Relaxed point defects in CsAlTe2 (C2/c)

Each is one defect in a periodic cell, named by the atoms that it adds and removes. Nearby atoms may have rearranged, and its site needn't be the most stable one. Unless it was free, the lattice is the bulk crystal's, which may come from another functional.

Te in place of one Cs atom (Al16Cs15Te33, charge -3), relaxed in r2SCAN+rVV10:
64
Lattice="11.9058 0 0.0045 0 11.9061 0 -2.9688 0 17.6465" pbc="T T T"
Te 11.153 2.23 1.399
Te 5.206 8.185 1.394
Te 5.046 2.381 1.465
Te 1.953 5.494 1.455
Te 8.38 10.972 1.451
Cs 2.516 11.431 1.839
Cs 7.922 4.927 1.855
Cs 11.122 8.197 1.858
Al 9.69 0.739 3.022
Al 0.735 3.726 2.998
Al 3.715 6.705 3.005
Al 6.696 9.657 3.012
Te 8.053 2.188 4.44
Te 2.374 2.253 4.387
Te 5.176 5.062 4.403
Te -0.667 11.1 4.448
Te 5.245 11.293 4.428
Te 11.091 5.258 4.459
Te 8.236 8.108 4.451
Te 2.182 8.252 4.46
Al 0.766 0.856 5.862
Al 9.655 3.619 5.889
Al 6.581 6.671 5.871
Al 3.822 9.691 5.884
Cs 5.205 2.233 6.899
Cs 2.238 5.193 6.867
Cs -0.744 8.172 6.94
Cs 8.189 11.139 6.887
Te 2.286 11.227 7.444
Te 8.113 5.145 7.453
Te -0.738 2.233 7.566
Te 5.216 8.189 7.57
Te 3.71 3.695 10.138
Te 6.635 0.674 10.16
Te 0.688 6.621 10.156
Te 9.625 9.608 10.161
Cs 9.677 3.747 10.639
Cs 3.714 9.719 10.64
Cs 0.764 0.73 10.736
Cs 6.727 6.701 10.742
Al 5.21 2.24 11.769
Al 2.251 5.192 11.765
Al -0.774 8.144 11.775
Al 8.163 11.122 11.775
Te 6.858 3.702 13.141
Te 3.716 6.837 13.137
Te 3.738 0.659 13.228
Te 9.634 0.834 13.153
Te 0.665 3.715 13.21
Te 0.847 9.608 13.155
Te -2.202 6.577 13.289
Te 6.592 9.686 13.275
Al 5.161 5.144 14.576
Al -0.719 11.168 14.586
Al 2.27 2.266 14.701
Al 8.217 8.208 14.709
Cs 6.626 0.834 15.831
Cs -2.041 3.607 15.945
Cs 0.848 6.582 15.853
Cs 3.633 9.806 15.909
Te 0.75 0.751 16.202
Te 6.67 6.669 16.188
Te 3.717 3.739 16.278
Te -2.192 9.706 16.256

Te in place of one Cs atom (Al16Cs15Te33, charge -2, atomic moments summing to 0.5 μB), relaxed in r2SCAN+rVV10:
64
Lattice="11.9058 0 0.0045 0 11.9061 0 -2.9688 0 17.6465" pbc="T T T"
Te 4.05 3.381 0.85
Te 11.118 2.27 1.414
Te 5.176 8.212 1.415
Te 8.24 11.111 1.464
Te 1.788 5.659 1.6
Cs 7.743 4.96 1.819
Cs 2.491 11.613 1.794
Cs 11.02 8.305 1.859
Al 9.68 0.774 3.039
Al 6.664 9.671 3.032
Al 0.653 3.762 3.054
Al 3.682 6.785 3.064
Te 8.234 8.13 4.442
Te -0.681 11.106 4.435
Te 5.247 11.334 4.45
Te 8.026 2.194 4.464
Te 2.318 2.342 4.472
Te 5.108 5.127 4.485
Te 11.01 5.305 4.483
Te 2.142 8.342 4.483
Al 0.738 0.847 5.879
Al 9.608 3.659 5.907
Al 6.597 6.71 5.893
Al 3.789 9.75 5.899
Cs 2.181 5.254 6.908
Cs 8.221 11.13 6.902
Cs 5.216 2.229 6.96
Cs -0.733 8.183 6.978
Te -0.796 2.207 7.541
Te 8.092 5.178 7.48
Te 5.234 8.253 7.545
Te 2.268 11.26 7.472
Te 3.76 3.68 10.141
Te 6.742 0.648 10.16
Te 0.743 6.584 10.168
Te 9.66 9.546 10.194
Cs 9.743 3.717 10.637
Cs 3.747 9.643 10.642
Cs 0.768 0.678 10.73
Cs 6.757 6.692 10.741
Al 5.277 2.202 11.734
Al 2.293 5.138 11.773
Al -0.751 8.054 11.788
Al 8.217 11.076 11.796
Te 3.803 0.579 13.128
Te 6.951 3.661 13.095
Te -2.189 0.752 13.201
Te 0.714 3.652 13.204
Te 3.783 6.733 13.189
Te 0.885 9.498 13.164
Te -2.168 6.503 13.321
Te 6.65 9.623 13.285
Al 5.323 5.096 14.548
Al 2.343 2.167 14.608
Al -0.676 11.019 14.58
Al 8.272 8.151 14.727
Cs 6.737 0.759 15.793
Cs 3.725 9.638 15.864
Cs -1.914 3.525 16.047
Cs 0.935 6.403 15.963
Te 0.906 0.534 16.085
Te 3.936 3.576 16.127
Te 6.73 6.608 16.222
Te -2.137 9.641 16.298

Te in place of one Al atom (Al15Cs16Te33, charge +1), loosely relaxed in r2SCAN+rVV10:
64
Lattice="11.9058 0 0.0045 0 11.9061 0 -2.9688 0 17.6465" pbc="T T T"
Te 11.156 2.234 1.4
Te 2.241 5.203 1.418
Te 5.201 8.189 1.398
Te 8.177 11.179 1.419
Cs 5.205 2.223 1.778
Cs 11.157 8.172 1.842
Cs 8.242 5.256 1.998
Cs 2.181 11.104 1.997
Al 9.684 0.763 3.01
Al 0.735 3.7 3.001
Al 3.74 6.705 3.006
Al 6.676 9.667 3
Te 2.346 2.21 4.397
Te 8.073 2.248 4.413
Te 5.228 5.088 4.4
Te -0.733 5.307 4.431
Te 2.127 8.171 4.433
Te 8.29 8.192 4.414
Te 11.152 11.053 4.43
Te 5.185 11.271 4.404
Al 0.725 0.762 5.83
Al 9.694 3.695 5.845
Al 6.68 6.712 5.822
Al 3.737 9.654 5.84
Cs 2.242 5.191 6.918
Cs 8.181 11.16 6.923
Cs 5.207 2.228 6.992
Cs -0.748 8.18 6.998
Te 8.185 5.217 7.404
Te 5.221 8.182 7.449
Te 2.229 11.169 7.41
Te -0.733 2.229 7.463
Te 6.692 0.72 10.2
Te 3.681 3.675 10.207
Te 0.733 6.684 10.192
Te 9.689 9.681 10.163
Cs 9.601 3.683 10.546
Cs 3.674 9.602 10.545
Cs 0.725 0.717 10.685
Cs 6.735 6.728 10.658
Al 5.266 2.283 11.766
Al 2.289 5.26 11.764
Al -0.747 8.21 11.78
Al 8.217 11.147 11.786
Te 3.904 0.517 13.176
Te 9.663 0.857 13.231
Te 6.846 3.728 13.218
Te 0.527 3.899 13.176
Te -2.219 6.585 13.192
Te 3.734 6.84 13.213
Te 0.859 9.664 13.229
Te 6.587 9.678 13.194
Al 5.301 5.297 14.594
Al 8.204 8.199 14.641
Al -0.869 11.037 14.599
Te 2.243 2.236 14.754
Cs 6.798 0.686 15.835
Cs 0.693 6.787 15.835
Cs -2.28 3.77 15.895
Cs 3.778 9.622 15.898
Te 6.74 6.729 16.242
Te -2.272 9.629 16.29
Te 0.483 0.484 16.378
Te 3.974 3.965 16.393

Te in place of one Al atom (Al15Cs16Te33, charge +2, atomic moments summing to 0.6 μB), relaxed in r2SCAN+rVV10:
64
Lattice="11.9058 0 0.0045 0 11.9061 0 -2.9688 0 17.6465" pbc="T T T"
Te 11.159 2.239 1.398
Te 2.245 5.208 1.419
Te 5.199 8.198 1.398
Te 8.168 11.189 1.421
Cs 5.209 2.229 1.805
Cs 11.161 8.174 1.847
Cs 8.233 5.254 1.972
Cs 2.201 11.126 1.972
Al 9.685 0.768 3.009
Al 0.738 3.704 3.001
Al 3.739 6.712 3.009
Al 6.676 9.673 3.004
Te 2.352 2.214 4.402
Te 8.073 2.253 4.418
Te 5.229 5.091 4.4
Te -0.739 5.316 4.422
Te 2.121 8.187 4.425
Te 8.295 8.187 4.404
Te 11.161 11.053 4.418
Te 5.188 11.281 4.417
Al 0.729 0.761 5.838
Al 6.683 6.714 5.83
Al 9.698 3.7 5.858
Al 3.735 9.658 5.857
Cs 2.25 5.191 6.929
Cs 8.187 11.163 6.913
Cs 5.199 2.243 7.01
Cs -0.747 8.184 6.983
Te 8.186 5.22 7.413
Te 2.227 11.17 7.424
Te -0.728 2.23 7.463
Te 5.224 8.184 7.452
Te 6.663 0.692 10.202
Te 0.71 6.654 10.198
Te 9.691 9.688 10.163
Te 3.572 3.568 10.272
Cs 9.609 3.685 10.516
Cs 3.678 9.613 10.515
Cs 6.718 6.711 10.623
Cs 0.714 0.709 10.672
Al 5.259 2.245 11.784
Al 2.254 5.252 11.786
Al -0.733 8.225 11.763
Al 8.23 11.161 11.774
Te 9.662 0.875 13.226
Te 6.847 3.706 13.204
Te 9.684 6.598 13.179
Te 3.715 6.84 13.206
Te 0.885 9.654 13.222
Te 6.608 9.669 13.186
Te 3.988 0.453 13.264
Te 0.459 3.979 13.261
Al 5.294 5.285 14.547
Al -0.844 11.053 14.548
Te 2.239 2.232 14.672
Al 8.213 8.199 14.67
Cs 6.851 0.668 15.879
Cs -2.336 3.81 15.933
Cs 0.677 6.843 15.873
Cs 3.819 9.561 15.939
Te 6.719 6.704 16.232
Te 0.555 0.538 16.315
Te 3.935 3.91 16.333
Te -2.234 9.663 16.273

Cs in place of one Te atom (Al16Cs17Te31, charge +1), relaxed in r2SCAN+rVV10:
64
Lattice="11.9058 0 0.0045 0 11.9061 0 -2.9688 0 17.6465" pbc="T T T"
Te 5.137 7.852 1.319
Te 8.263 10.912 1.289
Cs 5.75 1.875 1.354
Te 10.976 2.181 1.415
Cs 11.159 8.092 1.785
Cs 2.105 11.151 1.778
Te 2.384 4.545 1.891
Cs 8.141 5.19 1.897
Al 6.696 9.385 2.782
Al 9.537 0.641 2.967
Al 3.676 6.543 3.113
Al 0.472 3.218 3.417
Te 5.288 11.077 4.115
Te 7.976 2.241 4.43
Te 11.133 5.292 4.424
Te 2.072 8.182 4.394
Te 8.339 8.202 4.398
Te 11.102 11.063 4.394
Cs 3.785 2.225 4.488
Te 5.323 5.276 4.676
Al 0.463 1.215 5.39
Al 3.671 9.803 5.703
Al 9.574 3.822 5.866
Al 6.727 6.974 6.009
Cs 8.126 11.176 6.911
Cs 2.146 5.298 7.045
Cs -0.728 8.282 7.009
Te 2.32 11.732 6.961
Te -0.867 2.298 7.416
Cs 5.818 2.649 7.519
Te 8.294 5.472 7.527
Te 5.163 8.491 7.478
Te 3.624 3.678 10.221
Te 0.692 6.707 10.227
Te 9.623 9.675 10.2
Te 6.641 0.657 10.311
Cs 3.628 9.799 10.62
Cs 0.707 0.743 10.652
Cs 9.673 3.748 10.677
Cs 6.663 6.796 10.74
Al 5.149 2.232 11.845
Al 2.191 5.207 11.82
Al -0.815 8.198 11.815
Al 8.191 11.119 11.874
Te 0.579 3.722 13.225
Te 6.795 3.718 13.204
Te 9.632 6.579 13.245
Te 3.684 6.839 13.179
Te 0.817 9.659 13.22
Te 3.688 0.629 13.282
Te 9.653 0.859 13.25
Te 6.556 9.673 13.284
Al 2.204 2.269 14.64
Al 5.186 5.23 14.578
Al -0.788 11.13 14.64
Al 8.172 8.187 14.679
Cs 6.701 0.738 15.743
Cs 0.681 6.635 15.733
Cs 3.643 9.58 15.807
Cs -2.247 3.728 15.949
Te 0.687 0.755 16.219
Te 3.665 3.829 16.19
Te 6.662 6.671 16.234
Te -2.232 9.645 16.278

Cs in place of one Te atom (Al16Cs17Te31, charge +3), loosely relaxed in r2SCAN+rVV10:
64
Lattice="11.9058 0 0.0045 0 11.9061 0 -2.9688 0 17.6465" pbc="T T T"
Cs 1.384 6.142 0.905
Te 11.082 2.245 1.328
Te 5.193 8.238 1.346
Te 7.984 11.361 1.4
Cs 10.581 8.745 1.599
Cs 5.262 2.19 1.715
Cs 8.119 5.233 1.781
Cs 2.21 11.222 1.778
Al 9.568 0.795 3.028
Al 6.642 9.781 3.029
Al 0.217 3.241 3.417
Al 4.224 7.228 3.469
Te 11.127 5.415 4.271
Te 2.059 8.245 4.31
Te 2.34 2.247 4.361
Te 8.035 2.339 4.435
Te 5.217 5.101 4.398
Te 8.232 8.228 4.399
Te 11.126 11.111 4.392
Te 5.119 11.328 4.445
Al 0.698 0.768 5.859
Al 9.657 3.793 5.851
Al 6.686 6.755 5.887
Al 3.679 9.713 5.883
Cs 2.229 5.222 7.01
Cs -0.738 8.197 7.113
Cs 8.188 11.182 7.052
Cs 5.242 2.213 7.172
Te -0.671 2.381 7.401
Te 8.221 5.298 7.433
Te 5.095 8.138 7.44
Te 2.164 11.175 7.433
Te 3.783 3.684 10.171
Te 0.836 6.669 10.213
Te 9.673 9.584 10.205
Te 6.734 0.636 10.254
Cs 0.733 0.697 10.739
Cs 9.68 3.637 10.678
Cs 3.798 9.655 10.693
Cs 6.761 6.681 10.759
Al 5.23 2.184 11.79
Al 2.337 5.161 11.792
Al -0.702 8.132 11.789
Al 8.224 11.039 11.852
Te 3.758 0.584 13.22
Te 6.858 3.635 13.22
Te 0.701 3.684 13.191
Te -2.116 6.493 13.25
Te 3.845 6.752 13.227
Te 0.916 9.612 13.202
Te -2.199 0.716 13.286
Te 6.659 9.59 13.349
Al 2.296 2.207 14.624
Al 5.273 5.102 14.655
Al 8.321 8.092 14.675
Al -0.67 11.041 14.676
Cs 0.995 6.62 15.491
Cs -2.155 3.48 15.567
Cs 6.681 0.714 15.681
Cs 3.745 9.664 15.751
Te 0.788 0.719 16.238
Te 3.744 3.683 16.287
Te 6.893 6.508 16.276
Te -2.039 9.461 16.348

Cs in place of one Te atom (Al16Cs17Te31, charge -1), relaxed in r2SCAN+rVV10:
64
Lattice="11.9058 0 0.0045 0 11.9061 0 -2.9688 0 17.6465" pbc="T T T"
Te 11.216 2.146 1.334
Te 1.954 5.594 1.27
Te 5.069 8.241 1.334
Te 8.171 10.998 1.279
Cs 8.152 5.368 1.791
Cs 2.188 11.242 1.831
Cs 5.807 1.997 1.855
Cs 10.988 8.453 1.855
Al 0.728 3.769 2.738
Al 6.676 9.684 2.848
Al 3.55 6.841 2.925
Al 10.76 0.297 3.369
Te 2.625 2.528 4.036
Te 5.191 5.23 4.229
Te 10.994 5.165 4.241
Te 5.098 11.19 4.315
Te 1.908 8.246 4.48
Te 8.248 8.317 4.543
Te 8.591 1.515 4.684
Al 0.675 1.31 5.309
Al 6.601 6.725 5.806
Al 3.572 9.722 5.835
Al 9.747 3.485 5.857
Cs 10.782 10.71 6.449
Cs 5.246 2.3 6.757
Cs 2.344 5.193 6.765
Cs -1.048 7.104 7.241
Cs 7.237 10.814 7.249
Te 2.343 11.559 7.226
Te 7.925 4.983 7.314
Te 4.93 8.018 7.434
Te -0.348 2.697 7.59
Te 9.718 9.708 10.103
Te 3.78 3.749 10.159
Te 0.895 6.789 10.244
Te 6.736 0.864 10.251
Cs 3.674 9.783 10.545
Cs 9.622 3.729 10.617
Cs 0.825 0.828 10.65
Cs 6.655 6.65 10.665
Al 5.21 2.314 11.846
Al 2.322 5.206 11.801
Al -0.712 8.245 11.765
Al 8.239 11.186 11.763
Te 6.62 9.701 13.15
Te -2.206 0.876 13.195
Te 0.666 3.766 13.193
Te -2.201 6.627 13.153
Te 3.766 6.839 13.211
Te 0.872 9.731 13.188
Te 3.76 0.682 13.255
Te 6.833 3.735 13.291
Al 8.24 8.245 14.598
Al -0.726 11.195 14.643
Al 2.264 2.302 14.651
Al 5.225 5.247 14.669
Cs 0.758 6.736 15.735
Cs 3.702 9.654 15.83
Cs 6.719 0.687 15.863
Cs -2.188 3.722 15.885
Te 0.761 0.809 16.227
Te 6.764 6.747 16.201
Te -2.19 9.689 16.227
Te 3.696 3.818 16.269

Cs in place of one Te atom (Al16Cs17Te31, charge +2, atomic moments summing to 0.3 μB), relaxed in r2SCAN+rVV10:
64
Lattice="11.9058 0 0.0045 0 11.9061 0 -2.9688 0 17.6465" pbc="T T T"
Te 11.106 2.223 1.285
Te 5.199 8.214 1.309
Te 8.163 11.177 1.4
Cs 5.471 1.965 1.694
Cs 10.858 8.483 1.692
Cs 8.143 5.243 1.787
Cs 2.275 5.299 1.801
Cs 2.226 11.162 1.788
Al 9.653 0.762 2.979
Al 6.668 9.679 2.984
Al -0.027 2.989 3.613
Al 4.515 7.523 3.721
Te 2.357 2.267 4.29
Te 5.192 5.093 4.338
Te 11.155 5.372 4.288
Te 2.086 8.205 4.338
Te 8.094 2.29 4.409
Te 8.266 8.192 4.418
Te -0.73 11.108 4.408
Te 5.18 11.276 4.417
Al 0.773 0.79 5.831
Al 9.689 3.782 5.836
Al 6.669 6.703 5.845
Al 3.695 9.678 5.851
Cs 2.232 5.229 6.954
Cs 8.176 11.175 6.972
Cs 5.222 2.242 7.066
Cs -0.734 8.195 7.061
Te -0.642 2.362 7.398
Te 8.202 5.253 7.426
Te 5.129 8.13 7.437
Te 2.24 11.211 7.425
Te 3.71 3.701 10.149
Te 6.679 0.701 10.228
Te 0.774 6.707 10.196
Te 9.649 9.66 10.163
Cs 9.636 3.674 10.631
Cs 3.741 9.695 10.647
Cs 0.73 0.748 10.703
Cs 6.712 6.702 10.714
Al 5.166 2.227 11.78
Al 2.268 5.192 11.77
Al -0.752 8.202 11.761
Al 8.188 11.108 11.807
Te 3.707 0.634 13.236
Te 9.651 0.804 13.245
Te 0.633 3.733 13.183
Te 6.777 3.682 13.218
Te -2.206 6.569 13.179
Te 3.737 6.804 13.204
Te 0.862 9.672 13.192
Te 6.604 9.647 13.266
Al 2.228 2.264 14.62
Al 5.185 5.178 14.632
Al 8.242 8.162 14.634
Al -0.754 11.111 14.639
Cs 0.809 6.739 15.549
Cs -2.276 3.655 15.618
Cs 6.661 0.722 15.711
Cs 3.724 9.681 15.78
Te 0.702 0.782 16.212
Te 6.768 6.619 16.215
Te 3.644 3.776 16.268
Te -2.146 9.566 16.28

Al in place of one Te atom (Al17Cs16Te31, charge +1), relaxed in r2SCAN+rVV10:
64
Lattice="11.9058 0 0.0045 0 11.9061 0 -2.9688 0 17.6465" pbc="T T T"
Te 7.963 11.152 1.292
Te 5.12 8.173 1.351
Te 2.138 5.224 1.464
Cs 5.058 2.341 1.664
Cs 8.071 5.401 1.794
Cs 11.146 8.25 1.779
Cs 2.449 11.095 1.825
Te 11.411 1.708 1.935
Al 3.629 6.787 3.012
Al 6.6 9.627 2.961
Al 9.13 0.672 3.098
Al 0.822 3.664 3.159
Te 7.735 2.499 4.232
Al 11.116 0.018 4.439
Te 5.19 5.257 4.407
Te 11.148 5.292 4.413
Te 8.351 8.274 4.369
Te 5.21 11.273 4.418
Te 2.658 2.418 4.546
Te 2.058 8.318 4.45
Al 1.256 0.614 5.726
Al 9.565 3.679 5.675
Al 6.753 6.775 5.819
Al 3.813 9.636 5.878
Te -1 1.734 6.903
Cs 2.311 5.353 6.995
Cs -0.733 8.249 7.046
Cs 7.981 11.073 6.993
Cs 5.345 2.333 7.136
Te 8.228 5.214 7.375
Te 5.279 8.172 7.488
Te 2.439 11.149 7.556
Te 6.705 0.709 10.242
Te 3.688 3.682 10.194
Te 0.732 6.655 10.22
Te 9.646 9.646 10.184
Cs 9.72 3.633 10.533
Cs 0.717 0.731 10.669
Cs 6.725 6.654 10.736
Cs 3.778 9.616 10.712
Al 5.193 2.22 11.81
Al 2.229 5.156 11.821
Al -0.784 8.158 11.794
Al 8.201 11.118 11.832
Te 3.744 0.605 13.243
Te 9.665 0.834 13.24
Te 6.834 3.666 13.223
Te -2.215 6.528 13.237
Te 3.714 6.754 13.238
Te 0.836 9.635 13.194
Te 0.622 3.692 13.254
Te 6.616 9.658 13.289
Al 2.268 2.227 14.644
Al 5.225 5.156 14.632
Al -0.755 11.117 14.626
Al 8.244 8.164 14.665
Cs 6.742 0.731 15.839
Cs 0.723 6.643 15.756
Cs 3.676 9.617 15.766
Cs -2.27 3.634 15.936
Te 0.747 0.715 16.203
Te 6.724 6.658 16.23
Te 3.77 3.685 16.263
Te -2.191 9.648 16.281

Al in place of one Te atom (Al17Cs16Te31, charge +3), relaxed in r2SCAN+rVV10:
64
Lattice="11.9058 0 0.0045 0 11.9061 0 -2.9688 0 17.6465" pbc="T T T"
Te 11.023 2.087 1.157
Te 5.282 8.252 1.214
Te 8.167 11.151 1.398
Cs 5.397 2.04 1.64
Cs 10.962 8.381 1.638
Cs 8.162 5.231 1.681
Cs 2.26 11.14 1.68
Al 9.641 0.706 2.99
Al 6.698 9.673 2.987
Al 0.253 3.223 3.059
Al 4.097 7.061 3.085
Al 2.181 5.189 3.433
Te -0.683 5.304 4.248
Te 2.33 2.296 4.253
Te 5.188 5.095 4.338
Te 2.125 8.158 4.332
Te 8.126 2.311 4.382
Te 8.266 8.13 4.386
Te -0.663 11.098 4.381
Te 5.15 11.236 4.386
Al 0.738 0.773 5.882
Al 9.705 3.706 5.892
Al 6.689 6.721 5.886
Al 3.75 9.659 5.896
Cs 8.183 11.157 6.986
Cs 5.241 2.21 7.094
Cs -0.744 8.194 7.086
Cs 2.258 5.235 7.249
Te -0.609 2.359 7.448
Te 8.222 5.234 7.406
Te 2.252 11.194 7.407
Te 5.137 8.101 7.467
Te 9.699 9.694 10.149
Te 6.712 0.735 10.192
Te 3.76 3.718 10.187
Te 0.758 6.729 10.213
Cs 9.659 3.701 10.678
Cs 3.737 9.689 10.671
Cs 0.736 0.738 10.753
Cs 6.717 6.692 10.753
Al 5.226 2.235 11.797
Al 2.265 5.204 11.783
Al -0.756 8.224 11.786
Al 8.219 11.146 11.775
Te 3.715 0.645 13.189
Te 9.657 0.845 13.229
Te 0.644 3.733 13.182
Te 6.817 3.701 13.238
Te -2.208 6.592 13.192
Te 3.725 6.809 13.212
Te 0.859 9.668 13.22
Te 6.617 9.663 13.186
Al 2.246 2.26 14.603
Al 5.196 5.192 14.621
Al 8.218 8.192 14.613
Al -0.755 11.147 14.622
Cs 6.659 0.69 15.602
Cs 0.749 6.691 15.646
Cs -2.198 3.741 15.731
Cs 3.762 9.701 15.687
Te 0.732 0.774 16.199
Te 3.696 3.739 16.239
Te 6.722 6.683 16.204
Te -2.205 9.645 16.241

Al in place of one Te atom (Al17Cs16Te31, charge -1), relaxed in r2SCAN+rVV10:
64
Lattice="11.9058 0 0.0045 0 11.9061 0 -2.9688 0 17.6465" pbc="T T T"
Te 10.863 2.49 1.261
Te 5.307 8.071 1.402
Te 7.878 11.46 1.37
Te 2.325 5.108 1.528
Cs 11.355 7.884 1.733
Cs 2.524 10.854 1.703
Cs 8.19 5.25 1.932
Cs 5.069 2.3 1.95
Al 6.695 9.743 2.933
Al 0.6 3.6 2.954
Al 9.677 0.805 3.056
Al 3.818 6.669 3.096
Al -0.53 10.96 3.909
Te 1.945 1.768 4.229
Te 8.45 8.368 4.324
Te 5.179 11.251 4.421
Te 8.005 2.358 4.517
Te -0.71 5.288 4.467
Te 2.187 8.164 4.454
Te 5.347 5.149 4.557
Al 0.285 0.413 5.933
Al 9.689 3.725 5.926
Al 6.853 6.878 5.851
Al 3.737 9.677 5.915
Cs 4.982 2.095 6.945
Cs 2.206 5.054 6.858
Cs 8.308 11.316 6.891
Cs -0.599 8.319 6.97
Te 8.368 5.447 7.463
Te 5.343 8.286 7.486
Te 2.237 11.149 7.514
Te -0.747 2.29 7.585
Te 6.694 0.755 10.204
Te 3.738 3.734 10.182
Te 0.755 6.688 10.202
Te 9.669 9.672 10.179
Cs 3.724 9.646 10.635
Cs 0.737 0.737 10.729
Cs 9.619 3.739 10.655
Cs 6.679 6.687 10.719
Al 5.198 2.246 11.806
Al 2.247 5.195 11.799
Al -0.753 8.195 11.786
Al 8.195 11.153 11.789
Te 3.73 0.643 13.24
Te 9.646 0.855 13.237
Te 0.637 3.726 13.223
Te -2.214 6.588 13.232
Te 0.846 9.649 13.246
Te 6.581 9.688 13.217
Te 6.788 3.695 13.275
Te 3.698 6.797 13.252
Al 8.183 8.194 14.627
Al -0.77 11.148 14.637
Al 2.254 2.262 14.655
Al 5.16 5.173 14.675
Cs 6.685 0.706 15.812
Cs 0.746 6.659 15.818
Cs -2.194 3.726 15.878
Cs 3.739 9.683 15.88
Te 0.737 0.751 16.211
Te 6.676 6.701 16.214
Te -2.26 9.672 16.238
Te 3.693 3.721 16.313

Al in place of one Te atom (Al17Cs16Te31, charge -3, atomic moments summing to 0.5 μB), relaxed in r2SCAN+rVV10:
64
Lattice="11.9058 0 0.0045 0 11.9061 0 -2.9688 0 17.6465" pbc="T T T"
Al 2.157 5.299 1.125
Te 11.149 2.16 1.401
Te 5.274 8.195 1.406
Te 8.184 11.17 1.455
Cs 4.993 2.437 1.796
Cs 11.255 8.084 1.813
Cs 8.203 5.214 1.892
Cs 2.242 11.154 1.892
Al 0.885 3.853 2.79
Al 3.588 6.558 2.807
Al 9.699 0.761 3.013
Al 6.682 9.651 3.01
Te 2.276 2.214 4.444
Te 8.057 2.24 4.416
Te 11.144 5.259 4.425
Te 2.183 8.203 4.432
Te -0.746 11.035 4.443
Te 5.202 11.29 4.419
Te 5.227 5.164 4.451
Te 8.314 8.194 4.452
Al 0.72 0.752 5.871
Al 9.677 3.705 5.855
Al 6.693 6.72 5.875
Al 3.736 9.673 5.86
Cs 2.227 5.213 6.836
Cs 8.176 11.177 6.925
Cs 5.19 2.25 6.962
Cs -0.702 8.141 6.963
Te -0.803 2.187 7.504
Te 8.188 5.207 7.482
Te 5.251 8.238 7.506
Te 2.227 11.161 7.483
Te 6.682 0.734 10.217
Te 3.696 3.713 10.158
Te 0.745 6.684 10.213
Te 9.662 9.657 10.157
Cs 0.759 0.777 10.728
Cs 9.692 3.74 10.674
Cs 6.712 6.715 10.73
Cs 3.735 9.691 10.673
Al 5.172 2.255 11.808
Al 2.249 5.18 11.821
Al -0.77 8.2 11.806
Al 8.203 11.129 11.808
Te 3.72 0.655 13.25
Te 9.677 0.844 13.2
Te 6.786 3.73 13.207
Te 3.74 6.798 13.202
Te 0.834 9.697 13.199
Te 6.609 9.668 13.248
Te 0.654 3.723 13.264
Te -2.228 6.609 13.253
Al 2.259 2.256 14.737
Al 5.195 5.202 14.692
Al 8.215 8.211 14.736
Al -0.764 11.159 14.684
Cs 6.705 0.748 15.791
Cs 0.797 6.768 15.762
Cs -2.295 3.672 15.853
Cs 3.726 9.677 15.878
Te 0.756 0.715 16.231
Te 6.672 6.712 16.231
Te 3.767 3.717 16.276
Te -2.237 9.725 16.27

Al in place of one Te atom (Al17Cs16Te31, charge +2, atomic moments summing to 0.4 μB), relaxed in r2SCAN+rVV10:
64
Lattice="11.9058 0 0.0045 0 11.9061 0 -2.9688 0 17.6465" pbc="T T T"
Te 10.821 1.882 1.041
Te 5.11 8.091 1.409
Te 8.096 11.075 1.421
Cs 5.461 2.081 1.708
Cs 8.049 5.297 1.747
Cs 11.005 8.441 1.706
Cs 2.318 11.03 1.748
Al 0.24 3.212 2.648
Al 9.575 0.641 3.028
Al 6.617 9.594 3.003
Al 2.019 4.999 3.051
Al 3.852 6.827 3.299
Te 2.302 2.331 4.026
Te -0.647 5.279 4.017
Te 8.173 2.33 4.442
Te 8.323 8.2 4.393
Te -0.647 11.146 4.443
Te 5.222 11.298 4.394
Te 5.335 5.096 4.541
Te 2.125 8.313 4.54
Al 0.818 0.888 5.823
Al 9.824 3.789 5.825
Al 6.789 6.774 5.922
Al 3.803 9.763 5.93
Cs 8.195 11.171 6.981
Cs 5.27 2.233 7.079
Cs 2.379 5.362 7.093
Cs -0.728 8.217 7.068
Te -0.438 2.533 7.397
Te 8.418 5.331 7.414
Te 2.358 11.396 7.419
Te 5.295 8.259 7.504
Te 6.704 0.728 10.219
Te 3.717 3.713 10.18
Te 0.755 6.704 10.215
Te 9.685 9.674 10.177
Cs 3.7 9.679 10.643
Cs 0.704 0.744 10.726
Cs 9.67 3.684 10.653
Cs 6.714 6.66 10.718
Al 5.186 2.235 11.789
Al 2.251 5.195 11.799
Al -0.753 8.2 11.797
Al 8.203 11.124 11.797
Te 3.665 0.626 13.166
Te 9.655 0.832 13.238
Te 0.629 3.73 13.214
Te 6.8 3.691 13.224
Te -2.216 6.572 13.206
Te 3.72 6.8 13.227
Te 6.591 9.604 13.167
Te 0.853 9.661 13.234
Al 2.236 2.247 14.619
Al 5.198 5.182 14.632
Al 8.21 8.176 14.624
Al -0.76 11.139 14.642
Cs 6.588 0.632 15.542
Cs 0.737 6.68 15.712
Cs -2.244 3.702 15.796
Cs 3.7 9.643 15.797
Te 0.728 0.765 16.226
Te 3.713 3.711 16.242
Te 6.724 6.666 16.226
Te -2.226 9.645 16.247
